Relaxed crystal structures

Pd3Ag (I4/mmm), relaxed in r2SCAN:
{"group": "I4/mmm", "cell": {"a": 3.937, "c": 15.957}, "sites": [["Pd", "4c", 0, 0.5, 0], ["Pd", "4d", 0, 0.5, 0.25], ["Pd", "4e", 0, 0, 0.1244], ["Ag", "4e", 0, 0, 0.375]]}
